Relaxed surfaces of Ru19Zn27Ir18Mo16 (Amm2)

Miller indices refer to the conventional cell with roughly a = 43.6 Å, b = 5.5 Å, c = 9.5 Å. A slab's termination, or an adsorbate's site, needn't be the most stable one. Unless it was free, the lattice is the bulk crystal's, which may come from another functional.

A (100) slab with C added as an adsorbate (1 C, 18 Ir, 16 Mo, 19 Ru and 27 Zn atoms), relaxed in RPBE with the first 72 atoms held:
81
Lattice="5.5238 0 0 2.7619 4.8037 0 0 0 56.7444" pbc="T T F"
Zn 1.376 0.78 5.901
Zn 4.148 0.78 5.901
Zn 2.762 3.194 5.902
Ru 5.524 3.185 6.262
Zn 5.524 1.561 8.247
Zn 4.125 4 8.245
Zn 6.923 4 8.245
Ru 2.762 1.59 8.253
Zn 4.154 2.393 10.449
Zn 6.893 2.393 10.449
Ru 2.762 4.782 10.416
Zn 5.524 4.785 10.445
Zn 2.762 3.217 12.65
Ru 5.524 3.205 12.638
Zn 1.361 0.793 12.654
Zn 4.163 0.793 12.654
Ru 2.762 1.584 14.783
Zn 5.524 1.671 14.939
Zn 4.146 3.992 14.896
Zn 6.901 3.992 14.896
Ir 5.524 0.106 17.095
Ru 4.104 2.483 17.131
Ru 6.943 2.483 17.131
Mo 2.762 0.211 17.156
Mo 5.524 1.717 19.241
Ru 2.762 1.723 19.307
Ir 4.135 4.116 19.277
Ir 6.912 4.116 19.277
Mo 2.762 0.11 21.466
Ir 5.524 0.107 21.506
Ru 4.145 2.494 21.466
Ru 6.903 2.494 21.466
Mo 5.524 1.725 23.676
Ir 4.131 4.157 23.694
Ir 6.917 4.157 23.694
Mo 2.762 1.752 23.784
Mo 2.762 0.108 25.928
Ir 4.149 2.5 25.948
Ir 6.899 2.5 25.948
Mo 5.524 0.109 26.014
Mo 2.762 1.747 28.21
Mo 5.524 1.745 28.21
Ir 4.144 4.165 28.21
Ir 6.903 4.165 28.21
Mo 5.524 0.109 30.407
Mo 2.762 0.108 30.493
Ir 4.149 2.5 30.473
Ir 6.899 2.5 30.473
Mo 2.762 1.752 32.637
Mo 5.524 1.725 32.745
Ir 4.131 4.157 32.726
Ir 6.917 4.157 32.726
Ir 5.524 0.107 34.915
Mo 2.762 0.11 34.955
Ru 4.145 2.494 34.954
Ru 6.903 2.494 34.954
Ru 2.762 1.723 37.114
Ir 4.135 4.116 37.144
Ir 6.912 4.116 37.144
Mo 5.524 1.717 37.18
Ir 5.524 0.106 39.326
Mo 2.762 0.211 39.265
Ru 4.104 2.483 39.289
Ru 6.943 2.483 39.289
Zn 5.524 1.671 41.482
Zn 4.146 3.992 41.525
Zn 6.901 3.992 41.525
Ru 2.762 1.584 41.638
Zn 1.361 0.793 43.767
Zn 4.163 0.793 43.767
Zn 2.762 3.217 43.771
Ru 5.524 3.205 43.783
Zn 4.16 2.428 45.942
Zn 6.887 2.428 45.942
Ru 2.762 4.76 46.026
Zn 5.524 4.785 45.983
Zn 5.524 1.548 48.134
Ru 2.762 1.592 48.13
Zn 4.054 3.84 48.445
Zn 6.994 3.84 48.445
C 2.762 0.241 49.267

A (100) slab with C added as an adsorbate (1 C, 18 Ir, 16 Mo, 19 Ru and 27 Zn atoms), relaxed in RPBE with the first 72 atoms held:
81
Lattice="5.5238 0 0 2.7619 4.8037 0 0 0 56.7444" pbc="T T F"
Zn 1.376 0.78 5.901
Zn 4.148 0.78 5.901
Zn 2.762 3.194 5.902
Ru 5.524 3.185 6.262
Zn 5.524 1.561 8.247
Zn 4.125 4 8.245
Zn 6.923 4 8.245
Ru 2.762 1.59 8.253
Zn 4.154 2.393 10.449
Zn 6.893 2.393 10.449
Ru 2.762 4.782 10.416
Zn 5.524 4.785 10.445
Zn 2.762 3.217 12.65
Ru 5.524 3.205 12.638
Zn 1.361 0.793 12.654
Zn 4.163 0.793 12.654
Ru 2.762 1.584 14.783
Zn 5.524 1.671 14.939
Zn 4.146 3.992 14.896
Zn 6.901 3.992 14.896
Ir 5.524 0.106 17.095
Ru 4.104 2.483 17.131
Ru 6.943 2.483 17.131
Mo 2.762 0.211 17.156
Mo 5.524 1.717 19.241
Ru 2.762 1.723 19.307
Ir 4.135 4.116 19.277
Ir 6.912 4.116 19.277
Mo 2.762 0.11 21.466
Ir 5.524 0.107 21.506
Ru 4.145 2.494 21.466
Ru 6.903 2.494 21.466
Mo 5.524 1.725 23.676
Ir 4.131 4.157 23.694
Ir 6.917 4.157 23.694
Mo 2.762 1.752 23.784
Mo 2.762 0.108 25.928
Ir 4.149 2.5 25.948
Ir 6.899 2.5 25.948
Mo 5.524 0.109 26.014
Mo 2.762 1.747 28.21
Mo 5.524 1.745 28.21
Ir 4.144 4.165 28.21
Ir 6.903 4.165 28.21
Mo 5.524 0.109 30.407
Mo 2.762 0.108 30.493
Ir 4.149 2.5 30.473
Ir 6.899 2.5 30.473
Mo 2.762 1.752 32.637
Mo 5.524 1.725 32.745
Ir 4.131 4.157 32.726
Ir 6.917 4.157 32.726
Ir 5.524 0.107 34.915
Mo 2.762 0.11 34.955
Ru 4.145 2.494 34.954
Ru 6.903 2.494 34.954
Ru 2.762 1.723 37.114
Ir 4.135 4.116 37.144
Ir 6.912 4.116 37.144
Mo 5.524 1.717 37.18
Ir 5.524 0.106 39.326
Mo 2.762 0.211 39.265
Ru 4.104 2.483 39.289
Ru 6.943 2.483 39.289
Zn 5.524 1.671 41.482
Zn 4.146 3.992 41.525
Zn 6.901 3.992 41.525
Ru 2.762 1.584 41.638
Zn 1.361 0.793 43.767
Zn 4.163 0.793 43.767
Zn 2.762 3.217 43.771
Ru 5.524 3.205 43.783
Zn 5.524 4.763 45.946
Zn 4.155 2.411 45.974
Zn 6.893 2.411 45.974
Ru 2.762 4.765 45.982
Zn 5.524 1.69 48.171
Ru 2.762 1.849 48.207
Zn 4.222 4.279 48.402
Zn 6.825 4.279 48.402
C 2.762 3.082 49.435

A (100) slab with C added as an adsorbate (1 C, 18 Ir, 16 Mo, 19 Ru and 27 Zn atoms), relaxed in RPBE with the first 72 atoms held:
81
Lattice="5.5238 0 0 2.7619 4.8037 0 0 0 56.7444" pbc="T T F"
Zn 5.524 1.594 5.931
Zn 4.151 3.981 5.933
Zn 6.896 3.981 5.933
Ru 2.762 1.585 6.299
Ru 2.762 4.788 8.242
Zn 4.164 2.4 8.283
Zn 6.883 2.4 8.283
Zn 5.524 4.769 8.283
Zn 1.361 0.793 10.478
Zn 4.163 0.793 10.478
Zn 2.762 3.217 10.474
Ru 5.524 3.205 10.461
Ru 2.762 1.584 12.606
Zn 4.146 3.992 12.719
Zn 6.901 3.992 12.719
Zn 5.524 1.671 12.763
Ir 5.524 0.106 14.918
Mo 2.762 0.211 14.979
Ru 4.104 2.483 14.955
Ru 6.943 2.483 14.955
Ru 2.762 1.723 17.13
Mo 5.524 1.717 17.065
Ir 4.135 4.116 17.1
Ir 6.912 4.116 17.1
Mo 2.762 0.11 19.289
Ir 5.524 0.107 19.33
Ru 4.145 2.494 19.29
Ru 6.903 2.494 19.29
Mo 5.524 1.725 21.5
Ir 4.131 4.157 21.518
Ir 6.917 4.157 21.518
Mo 2.762 1.752 21.607
Mo 2.762 0.108 23.751
Mo 5.524 0.109 23.837
Ir 4.149 2.5 23.772
Ir 6.899 2.5 23.772
Mo 2.762 1.747 26.034
Mo 5.524 1.745 26.034
Ir 4.144 4.165 26.034
Ir 6.903 4.165 26.034
Mo 5.524 0.109 28.231
Mo 2.762 0.108 28.317
Ir 4.149 2.5 28.296
Ir 6.899 2.5 28.296
Mo 2.762 1.752 30.461
Ir 4.131 4.157 30.55
Ir 6.917 4.157 30.55
Mo 5.524 1.725 30.568
Ir 5.524 0.107 32.738
Mo 2.762 0.11 32.779
Ru 4.145 2.494 32.778
Ru 6.903 2.494 32.778
Ru 2.762 1.723 34.938
Mo 5.524 1.717 35.003
Ir 4.135 4.116 34.968
Ir 6.912 4.116 34.968
Ir 5.524 0.106 37.15
Mo 2.762 0.211 37.089
Ru 4.104 2.483 37.113
Ru 6.943 2.483 37.113
Zn 5.524 1.671 39.305
Zn 4.146 3.992 39.348
Zn 6.901 3.992 39.348
Ru 2.762 1.584 39.462
Zn 1.361 0.793 41.59
Zn 4.163 0.793 41.59
Zn 2.762 3.217 41.594
Ru 5.524 3.205 41.607
Zn 4.154 2.393 43.795
Zn 6.893 2.393 43.795
Ru 2.762 4.782 43.829
Zn 5.524 4.785 43.799
Ru 2.762 1.572 45.962
Zn 5.524 1.556 45.98
Zn 4.136 4.014 46.017
Zn 6.911 4.014 46.017
Zn 2.762 3.293 48.206
Ru 5.524 3.451 48.251
Zn 1.301 1.075 48.432
Zn 4.223 1.075 48.432
C 5.524 4.689 49.471

A (100) slab with C added as an adsorbate (1 C, 18 Ir, 16 Mo, 19 Ru and 27 Zn atoms), relaxed in RPBE with the first 72 atoms held:
81
Lattice="5.5238 0 0 2.7619 4.8037 0 0 0 56.7444" pbc="T T F"
Zn 1.376 0.78 5.901
Zn 4.148 0.78 5.901
Zn 2.762 3.194 5.902
Ru 5.524 3.185 6.262
Zn 5.524 1.561 8.247
Zn 4.125 4 8.245
Zn 6.923 4 8.245
Ru 2.762 1.59 8.253
Zn 4.154 2.393 10.449
Zn 6.893 2.393 10.449
Ru 2.762 4.782 10.416
Zn 5.524 4.785 10.445
Zn 2.762 3.217 12.65
Ru 5.524 3.205 12.638
Zn 1.361 0.793 12.654
Zn 4.163 0.793 12.654
Ru 2.762 1.584 14.783
Zn 5.524 1.671 14.939
Zn 4.146 3.992 14.896
Zn 6.901 3.992 14.896
Ir 5.524 0.106 17.095
Ru 4.104 2.483 17.131
Ru 6.943 2.483 17.131
Mo 2.762 0.211 17.156
Mo 5.524 1.717 19.241
Ru 2.762 1.723 19.307
Ir 4.135 4.116 19.277
Ir 6.912 4.116 19.277
Mo 2.762 0.11 21.466
Ir 5.524 0.107 21.506
Ru 4.145 2.494 21.466
Ru 6.903 2.494 21.466
Mo 5.524 1.725 23.676
Ir 4.131 4.157 23.694
Ir 6.917 4.157 23.694
Mo 2.762 1.752 23.784
Mo 2.762 0.108 25.928
Ir 4.149 2.5 25.948
Ir 6.899 2.5 25.948
Mo 5.524 0.109 26.014
Mo 2.762 1.747 28.21
Mo 5.524 1.745 28.21
Ir 4.144 4.165 28.21
Ir 6.903 4.165 28.21
Mo 5.524 0.109 30.407
Mo 2.762 0.108 30.493
Ir 4.149 2.5 30.473
Ir 6.899 2.5 30.473
Mo 2.762 1.752 32.637
Mo 5.524 1.725 32.745
Ir 4.131 4.157 32.726
Ir 6.917 4.157 32.726
Ir 5.524 0.107 34.915
Mo 2.762 0.11 34.955
Ru 4.145 2.494 34.954
Ru 6.903 2.494 34.954
Ru 2.762 1.723 37.114
Ir 4.135 4.116 37.144
Ir 6.912 4.116 37.144
Mo 5.524 1.717 37.18
Ir 5.524 0.106 39.326
Mo 2.762 0.211 39.265
Ru 4.104 2.483 39.289
Ru 6.943 2.483 39.289
Zn 5.524 1.671 41.482
Zn 4.146 3.992 41.525
Zn 6.901 3.992 41.525
Ru 2.762 1.584 41.638
Zn 1.361 0.793 43.767
Zn 4.163 0.793 43.767
Zn 2.762 3.217 43.771
Ru 5.524 3.205 43.783
Zn 4.15 2.396 45.952
Zn 6.897 2.396 45.952
Ru 2.762 4.793 46.04
Zn 5.524 4.79 45.954
Zn 5.524 1.607 48.271
Zn 4.159 3.983 48.273
Zn 6.889 3.983 48.273
Ru 2.762 1.588 48.355
C 2.762 1.595 50.063

A (100) slab (18 Ir, 16 Mo, 19 Ru and 27 Zn atoms), relaxed in RPBE with the first 72 atoms held:
80
Lattice="5.5238 0 0 2.7619 4.8037 0 0 0 56.7444" pbc="T T F"
Zn 1.376 0.78 5.901
Zn 4.148 0.78 5.901
Zn 2.762 3.194 5.902
Ru 5.524 3.185 6.262
Zn 5.524 1.561 8.247
Zn 4.125 4 8.245
Zn 6.923 4 8.245
Ru 2.762 1.59 8.253
Zn 4.154 2.393 10.449
Zn 6.893 2.393 10.449
Ru 2.762 4.782 10.416
Zn 5.524 4.785 10.445
Zn 2.762 3.217 12.65
Ru 5.524 3.205 12.638
Zn 1.361 0.793 12.654
Zn 4.163 0.793 12.654
Ru 2.762 1.584 14.783
Zn 5.524 1.671 14.939
Zn 4.146 3.992 14.896
Zn 6.901 3.992 14.896
Ir 5.524 0.106 17.095
Ru 4.104 2.483 17.131
Ru 6.943 2.483 17.131
Mo 2.762 0.211 17.156
Mo 5.524 1.717 19.241
Ru 2.762 1.723 19.307
Ir 4.135 4.116 19.277
Ir 6.912 4.116 19.277
Mo 2.762 0.11 21.466
Ir 5.524 0.107 21.506
Ru 4.145 2.494 21.466
Ru 6.903 2.494 21.466
Mo 5.524 1.725 23.676
Ir 4.131 4.157 23.694
Ir 6.917 4.157 23.694
Mo 2.762 1.752 23.784
Mo 2.762 0.108 25.928
Ir 4.149 2.5 25.948
Ir 6.899 2.5 25.948
Mo 5.524 0.109 26.014
Mo 2.762 1.747 28.21
Mo 5.524 1.745 28.21
Ir 4.144 4.165 28.21
Ir 6.903 4.165 28.21
Mo 5.524 0.109 30.407
Mo 2.762 0.108 30.493
Ir 4.149 2.5 30.473
Ir 6.899 2.5 30.473
Mo 2.762 1.752 32.637
Mo 5.524 1.725 32.745
Ir 4.131 4.157 32.726
Ir 6.917 4.157 32.726
Ir 5.524 0.107 34.915
Mo 2.762 0.11 34.955
Ru 4.145 2.494 34.954
Ru 6.903 2.494 34.954
Ru 2.762 1.723 37.114
Ir 4.135 4.116 37.144
Ir 6.912 4.116 37.144
Mo 5.524 1.717 37.18
Ir 5.524 0.106 39.326
Mo 2.762 0.211 39.265
Ru 4.104 2.483 39.289
Ru 6.943 2.483 39.289
Zn 5.524 1.671 41.482
Zn 4.146 3.992 41.525
Zn 6.901 3.992 41.525
Ru 2.762 1.584 41.638
Zn 1.361 0.793 43.767
Zn 4.163 0.793 43.767
Zn 2.762 3.217 43.771
Ru 5.524 3.205 43.783
Ru 5.524 0.008 46.006
Zn 4.164 2.419 45.96
Zn 6.883 2.419 45.96
Zn 5.524 4.79 45.961
Ru 2.762 1.614 47.948
Zn 5.524 1.623 48.316
Zn 4.15 4.01 48.31
Zn 6.897 4.01 48.31
